Relaxed crystal structures

Ba7CaTi8O24 (R3m), relaxed in r2SCAN+rVV10:
{"group": "R3m", "cell": {"a": 11.254, "c": 13.849}, "sites": [["Ca", "3a", 0, 0, 0.985], ["Ba", "3a", 0, 0, 0.4997], ["Ba", "9b", 0.1663, 0.3326, 0.3341], ["Ba", "9b", 0.8338, 0.6676, 0.1673], ["Ti", "3a", 0, 0, 0.2425], ["Ti", "3a", 0, 0, 0.7459], ["Ti", "9b", 0.1677, 0.3354, 0.5792], ["Ti", "9b", 0.8312, 0.6624, 0.4111], ["O", "9b", 0.0822, 0.1644, 0.173], ["O", "9b", 0.0826, 0.1652, 0.6746], ["O", "9b", 0.2517, 0.5034, 0.5113], ["O", "9b", 0.9145, 0.829, 0.3401], ["O", "18c", 0.4207, 0.332, 0.3402], ["O", "18c", 0.2502, 0.9967, 0.5072]]}

Ba4ZrTi3O12 (R3m), relaxed in r2SCAN+rVV10:
{"group": "R3m", "cell": {"a": 5.707, "c": 28.013}, "sites": [["Ba", "3a", 0, 0, 0.125], ["Ba", "3a", 0, 0, 0.3743], ["Ba", "3a", 0, 0, 0.6205], ["Ba", "3a", 0, 0, 0.872], ["Zr", "3a", 0, 0, 0.9972], ["Ti", "3a", 0, 0, 0.2455], ["Ti", "3a", 0, 0, 0.4963], ["Ti", "3a", 0, 0, 0.748], ["O", "9b", 0.4977, 0.5023, 0.1254], ["O", "9b", 0.4944, 0.5056, 0.3769], ["O", "9b", 0.5051, 0.4949, 0.6228], ["O", "9b", 0.4991, 0.5009, 0.874]]}

Ba7SrTi8O24 (R3m), relaxed in r2SCAN+rVV10:
{"group": "R3m", "cell": {"a": 11.273, "c": 13.856}, "sites": [["Sr", "3a", 0, 0, 0.9964], ["Ba", "3a", 0, 0, 0.4991], ["Ba", "9b", 0.1666, 0.3332, 0.3327], ["Ba", "9b", 0.8333, 0.6666, 0.1661], ["Ti", "3a", 0, 0, 0.2422], ["Ti", "3a", 0, 0, 0.7446], ["Ti", "9b", 0.1675, 0.335, 0.5775], ["Ti", "9b", 0.8322, 0.6644, 0.41], ["O", "9b", 0.0818, 0.1636, 0.1709], ["O", "9b", 0.0824, 0.1648, 0.6731], ["O", "9b", 0.2503, 0.5006, 0.5081], ["O", "9b", 0.9149, 0.8298, 0.3386], ["O", "18c", 0.4188, 0.3316, 0.339], ["O", "18c", 0.2497, 0.9972, 0.5058]]}

Ba15SrTi16O48 (R3m), relaxed in r2SCAN+rVV10:
{"group": "R3m", "cell": {"a": 11.292, "c": 27.765}, "sites": [["Sr", "3a", 0, 0, 0.9985], ["Ba", "3a", 0, 0, 0.2501], ["Ba", "3a", 0, 0, 0.5002], ["Ba", "3a", 0, 0, 0.75], ["Ba", "9b", 0.5001, 0.4999, 0.0001], ["Ba", "9b", 0.5, 0.5, 0.2502], ["Ba", "9b", 0.5, 0.5, 0.5001], ["Ba", "9b", 0.5, 0.5, 0.7501], ["Ti", "3a", 0, 0, 0.1214], ["Ti", "3a", 0, 0, 0.3722], ["Ti", "3a", 0, 0, 0.6222], ["Ti", "3a", 0, 0, 0.8726], ["Ti", "9b", 0.5, 0.5, 0.1221], ["Ti", "9b", 0.5011, 0.4989, 0.372], ["Ti", "9b", 0.4992, 0.5008, 0.6225], ["Ti", "9b", 0.5, 0.5, 0.8721], ["O", "9b", 0.9183, 0.0817, 0.086], ["O", "9b", 0.9177, 0.0823, 0.3369], ["O", "9b", 0.9179, 0.0821, 0.5868], ["O", "9b", 0.9179, 0.0821, 0.837], ["O", "9b", 0.4179, 0.5821, 0.0868], ["O", "9b", 0.4185, 0.5815, 0.3367], ["O", "9b", 0.4165, 0.5835, 0.5879], ["O", "9b", 0.4179, 0.5821, 0.8366], ["O", "18c", 0.4174, 0.0817, 0.0867], ["O", "18c", 0.4206, 0.0854, 0.3367], ["O", "18c", 0.4175, 0.0812, 0.5869], ["O", "18c", 0.4179, 0.0821, 0.8368]]}

Ba15SrTi16O48 (Imm2), relaxed in r2SCAN+rVV10:
{"group": "Imm2", "cell": {"a": 15.83, "b": 11.338, "c": 11.382}, "sites": [["Sr", "2a", 0, 0, 0.004], ["Ba", "2a", 0, 0, 0.4998], ["Ba", "2b", 0, 0.5, 0], ["Ba", "2b", 0, 0.5, 0.4998], ["Ba", "4d", 0, 0.25, 0.2498], ["Ba", "4d", 0, 0.25, 0.7499], ["Ba", "4c", 0.2499, 0, -0.0002], ["Ba", "4c", 0.2501, 0, 0.5001], ["Ba", "8e", 0.25, 0.2501, 0.2499], ["Ti", "4c", 0.1246, 0, 0.2556], ["Ti", "4c", 0.1241, 0, 0.7583], ["Ti", "4c", 0.375, 0, 0.2567], ["Ti", "4c", 0.3749, 0, 0.7567], ["Ti", "8e", 0.1244, 0.2485, 0.0065], ["Ti", "8e", 0.125, 0.25, 0.5068], ["O", "2a", 0, 0, 0.2391], ["O", "2a", 0, 0, 0.7437], ["O", "2b", 0, 0.5, 0.2425], ["O", "2b", 0, 0.5, 0.7426], ["O", "4d", 0, 0.2475, 0.9924], ["O", "4d", 0, 0.25, 0.4927], ["O", "4c", 0.2498, 0, 0.2422], ["O", "4c", 0.2497, 0, 0.7433], ["O", "8e", 0.2498, 0.2493, 0.9927], ["O", "8e", 0.1232, 0.1253, 0.1148], ["O", "8e", 0.1247, 0.1224, 0.3657], ["O", "8e", 0.1249, 0.1277, 0.6166], ["O", "8e", 0.1236, 0.1217, 0.8679], ["O", "8e", 0.1248, 0.3716, 0.1162], ["O", "8e", 0.125, 0.3776, 0.3662], ["O", "8e", 0.125, 0.3725, 0.6162], ["O", "8e", 0.1249, 0.3773, 0.8661]]}

Ba15SrTi16O48 (R3m), relaxed in r2SCAN+rVV10:
{"group": "R3m", "cell": {"a": 11.366, "c": 28.238}, "sites": [["Ti", "3a", 0, 0, 0.025], ["Ba", "3a", 0, 0, 0.2443], ["Ba", "3a", 0, 0, 0.4896], ["Ba", "3a", 0, 0, 0.7411], ["Ba", "9b", 0.4986, 0.5014, -0.0099], ["Ba", "9b", 0.5021, 0.4979, 0.2402], ["Ba", "9b", 0.4972, 0.5028, 0.4921], ["Ba", "9b", 0.5033, 0.4967, 0.7401], ["Sr", "3a", 0, 0, 0.1259], ["Ti", "3a", 0, 0, 0.3624], ["Ti", "3a", 0, 0, 0.6133], ["Ti", "3a", 0, 0, 0.8636], ["Ti", "9b", 0.5001, 0.4999, 0.1125], ["Ti", "9b", 0.4994, 0.5006, 0.3583], ["Ti", "9b", 0.497, 0.503, 0.6116], ["Ti", "9b", 0.5071, 0.4929, 0.8643], ["O", "9b", 0.9239, 0.0761, 0.0605], ["O", "9b", 0.9185, 0.0815, 0.3286], ["O", "9b", 0.9188, 0.0812, 0.579], ["O", "9b", 0.9184, 0.0816, 0.8269], ["O", "9b", 0.4182, 0.5818, 0.0778], ["O", "9b", 0.4167, 0.5833, 0.3272], ["O", "9b", 0.4179, 0.5821, 0.575], ["O", "9b", 0.4286, 0.5714, 0.8329], ["O", "18c", 0.4141, 0.0799, 0.0779], ["O", "18c", 0.4158, 0.0793, 0.3253], ["O", "18c", 0.4164, 0.0788, 0.5786], ["O", "18c", 0.4198, 0.088, 0.828]]}

Ba15SrTi16O48 (Cm), relaxed in r2SCAN+rVV10:
{"group": "Cm", "cell": {"a": 5.659, "b": 5.645, "c": 63.992, "beta": 89.79}, "sites": [["Sr", "2a", 0.993, 0, 0.9997], ["Ba", "2a", 0.0007, 0, 0.0613], ["Ba", "2a", 0.0007, 0, 0.1241], ["Ba", "2a", 0.0007, 0, 0.1868], ["Ba", "2a", 0.0006, 0, 0.2494], ["Ba", "2a", 0.0005, 0, 0.3121], ["Ba", "2a", 0.0004, 0, 0.3747], ["Ba", "2a", 0.0003, 0, 0.4374], ["Ba", "2a", 0.0002, 0, 0.5001], ["Ba", "2a", 0.0001, 0, 0.5627], ["Ba", "2a", 0, 0, 0.6254], ["Ba", "2a", -0.0001, 0, 0.688], ["Ba", "2a", -0.0002, 0, 0.7507], ["Ba", "2a", -0.0003, 0, 0.8134], ["Ba", "2a", -0.0005, 0, 0.876], ["Ba", "2a", -0.0012, 0, 0.9386], ["Ti", "2a", 0.4891, 0, 0.0294], ["Ti", "2a", 0.489, 0, 0.092], ["Ti", "2a", 0.4891, 0, 0.1546], ["Ti", "2a", 0.489, 0, 0.2173], ["Ti", "2a", 0.4889, 0, 0.28], ["Ti", "2a", 0.4888, 0, 0.3426], ["Ti", "2a", 0.4887, 0, 0.4053], ["Ti", "2a", 0.4886, 0, 0.4679], ["Ti", "2a", 0.4885, 0, 0.5306], ["Ti", "2a", 0.4884, 0, 0.5933], ["Ti", "2a", 0.4883, 0, 0.6559], ["Ti", "2a", 0.4882, 0, 0.7186], ["Ti", "2a", 0.4881, 0, 0.7813], ["Ti", "2a", 0.488, 0, 0.8439], ["Ti", "2a", 0.4879, 0, 0.9066], ["Ti", "2a", 0.4864, 0, 0.9693], ["O", "2a", 0.5186, 0, 0.0008], ["O", "2a", 0.5115, 0, 0.0626], ["O", "2a", 0.5113, 0, 0.1253], ["O", "2a", 0.5112, 0, 0.1879], ["O", "2a", 0.5111, 0, 0.2506], ["O", "2a", 0.511, 0, 0.3133], ["O", "2a", 0.5109, 0, 0.3759], ["O", "2a", 0.5108, 0, 0.4386], ["O", "2a", 0.5107, 0, 0.5013], ["O", "2a", 0.5106, 0, 0.5639], ["O", "2a", 0.5105, 0, 0.6266], ["O", "2a", 0.5104, 0, 0.6892], ["O", "2a", 0.5103, 0, 0.7519], ["O", "2a", 0.5102, 0, 0.8146], ["O", "2a", 0.5101, 0, 0.8772], ["O", "2a", 0.5102, 0, 0.9398], ["O", "4b", 0.2656, 0.247, 0.0304], ["O", "4b", 0.2653, 0.2465, 0.0934], ["O", "4b", 0.2652, 0.2465, 0.1561], ["O", "4b", 0.2651, 0.2465, 0.2188], ["O", "4b", 0.265, 0.2465, 0.2814], ["O", "4b", 0.2649, 0.2465, 0.3441], ["O", "4b", 0.2648, 0.2465, 0.4068], ["O", "4b", 0.2647, 0.2465, 0.4694], ["O", "4b", 0.2646, 0.2465, 0.5321], ["O", "4b", 0.2645, 0.2465, 0.5947], ["O", "4b", 0.2644, 0.2465, 0.6574], ["O", "4b", 0.2643, 0.2465, 0.7201], ["O", "4b", 0.2642, 0.2465, 0.7827], ["O", "4b", 0.264, 0.2465, 0.8454], ["O", "4b", 0.2637, 0.2465, 0.9081], ["O", "4b", 0.2638, 0.2465, 0.9712]]}
